Relaxed surfaces of Ag2MoO4 (Fddd)

Miller indices refer to the conventional cell with roughly a = 6.8 Å, b = 12.2 Å, c = 10.2 Å. A slab's termination, or an adsorbate's site, needn't be the most stable one. Unless it was free, the lattice is the bulk crystal's, which may come from another functional.

A (001) slab (12 Ag, 6 Mo and 24 O atoms), relaxed in r2SCAN:
42
Lattice="7.0321 0 0 -3.6402 6.0165 0 0 0 29.4327" pbc="T T F"
O 6.705 0.185 7.265
O -1.493 2.823 7.265
Ag -2.73 4.512 7.351
Mo -0.91 1.504 8.275
O 4.782 0.934 9.316
O 0.43 2.074 9.316
Ag 2.606 1.504 9.541
O 2.977 3.961 9.833
Ag 0.786 4.512 9.849
O -1.405 5.064 9.833
Mo -2.73 4.512 10.88
Ag -0.91 1.504 11.885
O 4.819 3.188 11.942
O -3.247 5.836 11.942
O 1.254 3.161 12.398
O 0.318 5.864 12.398
Ag 2.606 1.504 12.452
Mo 0.786 4.512 13.449
O -0.558 4.033 14.506
Ag -2.73 4.512 14.546
O 2.13 4.992 14.506
O 1.262 1.025 14.927
Ag -0.91 1.504 14.887
O 3.95 1.983 14.927
Mo 2.606 1.504 15.984
O 3.074 0.152 17.034
O 2.138 2.856 17.034
Ag 0.786 4.512 16.981
O 6.639 0.18 17.491
O -1.427 2.828 17.491
Ag -2.73 4.512 17.548
Mo -0.91 1.504 18.553
O 4.797 0.953 19.6
Ag 2.606 1.504 19.584
O 0.415 2.055 19.6
Ag 0.786 4.512 19.891
O 2.962 3.942 20.117
O -1.39 5.083 20.117
Mo -2.73 4.512 21.158
Ag -0.91 1.504 22.081
O 4.885 3.193 22.167
O -3.313 5.832 22.167

A (101) slab (16 Ag, 8 Mo and 32 O atoms), relaxed in r2SCAN:
56
Lattice="6.1522 0 0 0 12.2514 0 0 0 26.0188" pbc="T T F"
O 2.556 0.663 7.511
O 5.633 5.463 7.511
O 4.311 2.964 7.713
O 1.235 3.162 7.713
Ag 0.58 0.606 8.144
Ag 3.656 5.519 8.144
Mo 3.55 1.67 8.567
Mo 0.474 4.456 8.567
O 4.869 0.541 9.124
O 1.793 5.584 9.124
Ag 2.101 7.644 9.804
Ag 5.178 10.733 9.804
O 2.809 2.286 10.101
O 5.885 3.84 10.101
O 5.792 8.711 10.279
O 2.716 9.666 10.279
Ag 0.476 1.835 10.859
Ag 3.552 4.291 10.859
O 4.054 6.489 11.005
O 0.978 11.888 11.005
Mo 5.273 7.632 11.586
Mo 2.197 10.745 11.586
O 0.544 6.721 12.126
O 3.62 11.656 12.126
Ag 4.044 1.632 12.321
Ag 0.968 4.494 12.321
O 4.569 8.558 12.948
O 1.493 9.819 12.948
O 1.711 2.433 13.07
O 4.787 3.693 13.07
Ag 2.236 7.757 13.698
Ag 5.312 10.62 13.698
O 5.736 0.595 13.892
O 2.66 5.531 13.892
Mo 1.007 1.507 14.433
Mo 4.083 4.619 14.433
O 2.226 0.363 15.014
O 5.302 5.762 15.014
Ag 5.803 7.961 15.16
Ag 2.727 10.416 15.16
O 0.487 2.585 15.74
O 3.564 3.541 15.74
O 3.47 8.412 15.918
O 0.394 9.965 15.918
Ag 4.178 1.518 16.214
Ag 1.102 4.608 16.214
O 1.411 6.667 16.894
O 4.487 11.71 16.894
Mo 2.729 7.795 17.452
Mo 5.805 10.582 17.452
Ag 5.7 6.732 17.874
Ag 2.623 11.645 17.874
O 1.969 9.09 18.306
O 5.045 9.288 18.306
O 3.723 6.788 18.507
O 0.647 11.589 18.507

A (111) slab (12 Ag, 6 Mo and 24 O atoms), relaxed in r2SCAN with the first 16 atoms held:
42
Lattice="6.1522 0 0 -1.9385 6.7596 0 0 0 29.9053" pbc="T T F"
Ag 3.399 0.286 12.255
Ag 2.08 3.566 12.47
O -0.604 4.225 13.431
O 3.804 1.906 13.655
Ag -0.996 6.342 13.765
O 2.472 5.181 13.878
O 0.537 1.695 14.107
Mo 5.247 2.71 14.305
Mo 2.171 5.485 15.6
O 0.728 6.5 15.799
O 4.945 3.014 16.028
Ag 2.261 1.853 16.14
O 3.613 6.289 16.25
O 1.869 3.97 16.474
Ag -0.815 4.629 17.435
Ag -0.195 1.149 17.65
O 0.206 4.404 8.226
Ag -1.431 5.864 8.279
O 3.513 0.16 8.446
O 0.184 1.212 8.68
Ag 3.327 2.26 8.842
O 3.003 4.419 8.909
Mo 1.439 5.296 9.104
Mo 0.115 1.552 10.402
O 5.067 2.804 10.723
O 0.967 5.401 10.831
O 1.747 2.031 10.957
Ag 4.574 4.858 11.173
O 5.72 0.108 11.314
O 3.636 1.327 18.591
Ag 2.843 3.337 18.732
O -0.482 6.164 18.948
O 0.298 2.794 19.074
O 2.35 5.391 19.183
Mo 1.15 6.643 19.503
Mo -0.174 2.899 20.801
O 4.414 3.776 20.996
Ag 4.09 5.935 21.063
O 3.019 0.224 21.225
O -0.309 1.276 21.459
Ag 2.696 2.331 21.627
O 1.059 3.791 21.679

A (113) slab (16 Ag, 8 Mo and 32 O atoms), relaxed in r2SCAN with the first 28 atoms held:
56
Lattice="7.0321 0 0 -1.9443 10.362 0 0 0 27.3778" pbc="T T F"
O 1.285 3.637 11.219
O 3.979 9.265 11.47
O 4.801 3.852 11.6
Ag -0.91 8.919 11.655
Mo 4.426 5.57 11.841
O 1.233 8.581 11.855
Ag 2.73 2.221 12.027
Ag 6.246 2.428 12.394
O 5.799 6.429 12.566
Mo 2.606 9.441 12.58
O 4.175 0.797 12.821
Ag 0.91 6.092 12.766
O 3.053 5.746 12.952
O 0.659 1.012 13.203
O 2.981 8.759 14.175
O 0.587 4.024 14.426
Ag 2.73 3.679 14.612
O -0.535 8.974 14.557
Mo 1.034 0.33 14.798
O 4.873 3.341 14.811
Ag 4.426 7.343 14.983
Ag 0.91 7.55 15.351
O 2.407 1.189 15.523
Mo -0.786 4.201 15.537
Ag 4.55 0.852 15.722
O 5.871 5.919 15.777
O 6.693 0.506 15.908
O 2.355 6.134 16.159
O 2.694 1.377 7.41
O 1.673 9.181 8.35
O 2.148 4.283 8.598
Mo 2.91 0.447 8.814
O -0.547 3.162 8.939
Ag 4.27 3.683 8.878
Ag 0.505 7.641 9.228
Ag 3.243 8.022 9.361
Mo 0.732 4.203 9.621
O 1.353 0.272 9.687
Ag 6.299 0.938 9.826
O 4.09 1.281 9.871
O -0.038 5.789 9.902
O 4.025 6.276 10.271
O -0.385 3.494 17.107
O 3.678 3.981 17.476
O -0.45 8.489 17.507
Ag 4.373 8.832 17.552
O 2.287 9.499 17.691
Mo 2.908 5.567 17.756
Ag 0.397 1.748 18.016
Ag 3.135 2.13 18.15
O 4.187 6.608 18.439
Ag -0.63 6.088 18.5
Mo 0.73 9.323 18.564
O 1.492 5.487 18.78
O 1.967 0.589 19.028
O 0.947 8.393 19.968
